Relaxed crystal structures

Ca2RhCu2 (Immm), relaxed in r2SCAN:
{"group": "Immm", "cell": {"a": 4.458, "b": 4.957, "c": 8.818}, "sites": [["Ca", "4i", 0, 0, 0.3083], ["Rh", "2b", 0, 0.5, 0.5], ["Cu", "4g", 0, 0.251, 0]]}

HoCu2Ge2 (I4/mmm), relaxed in r2SCAN:
{"group": "I4/mmm", "cell": {"a": 4.007, "c": 10.257}, "sites": [["Ho", "2a", 0, 0, 0], ["Cu", "4d", 0, 0.5, 0.25], ["Ge", "4e", 0, 0, 0.3813]]}

DyCu2Ga2 (P4/nmm), relaxed in r2SCAN:
{"group": "P4/nmm", "origin": 2, "cell": {"a": 4.073, "c": 10.054}, "sites": [["Dy", "2c", 0.25, 0.25, 0.247], ["Cu", "2a", 0.75, 0.25, 0], ["Cu", "2c", 0.25, 0.25, 0.6351], ["Ga", "2b", 0.75, 0.25, 0.5], ["Ga", "2c", 0.25, 0.25, 0.8699]]}

PaCu2Ga2 (I4/mmm), relaxed in r2SCAN:
{"group": "I4/mmm", "cell": {"a": 4.132, "c": 9.749}, "sites": [["Pa", "2a", 0, 0, 0], ["Cu", "4d", 0, 0.5, 0.25], ["Ga", "4e", 0, 0, 0.3763]]}

PaCu2Ga2 (P4/nmm), relaxed in r2SCAN-L:
{"group": "P4/nmm", "origin": 2, "cell": {"a": 4.142, "c": 9.83}, "sites": [["Pa", "2c", 0.25, 0.25, 0.244], ["Cu", "2a", 0.75, 0.25, 0], ["Cu", "2c", 0.25, 0.25, 0.6322], ["Ga", "2b", 0.75, 0.25, 0.5], ["Ga", "2c", 0.25, 0.25, 0.8701]]}

PaCu2Ga2 (I4/mmm), relaxed in r2SCAN-L:
{"group": "I4/mmm", "cell": {"a": 4.156, "c": 9.794}, "sites": [["Pa", "2a", 0, 0, 0], ["Cu", "4d", 0, 0.5, 0.25], ["Ga", "4e", 0, 0, 0.3766]]}

DyCu2Ga2 (I4/mmm), relaxed in r2SCAN:
{"group": "I4/mmm", "cell": {"a": 4.129, "c": 9.84}, "sites": [["Dy", "2a", 0, 0, 0], ["Cu", "4d", 0, 0.5, 0.25], ["Ga", "4e", 0, 0, 0.3757]]}
